Relaxed crystal structures

ScF3 (Pm-3m), no spin, relaxed in r2SCAN+rVV10:
{"group": "Pm-3m", "cell": {"a": 4.022}, "sites": [["Sc", "1a", 0, 0, 0], ["F", "3d", 0.5, 0, 0]]}

ScCl3 (R-3), no spin, relaxed in r2SCAN+rVV10:
{"group": "R-3", "cell": {"a": 6.346, "c": 17.58}, "sites": [["Sc", "6c", 0, 0, 0.1665], ["Cl", "18f", 0.3338, 0.3111, 0.0864]]}

Sc3Sb2Te (Immm), relaxed in r2SCAN:
{"group": "Immm", "cell": {"a": 4.161, "b": 5.877, "c": 12.497}, "sites": [["Sc", "2a", 0, 0, 0], ["Sc", "4i", 0, 0, 0.3263], ["Sb", "4j", 0.5, 0, 0.1647], ["Te", "2d", 0.5, 0, 0.5]]}
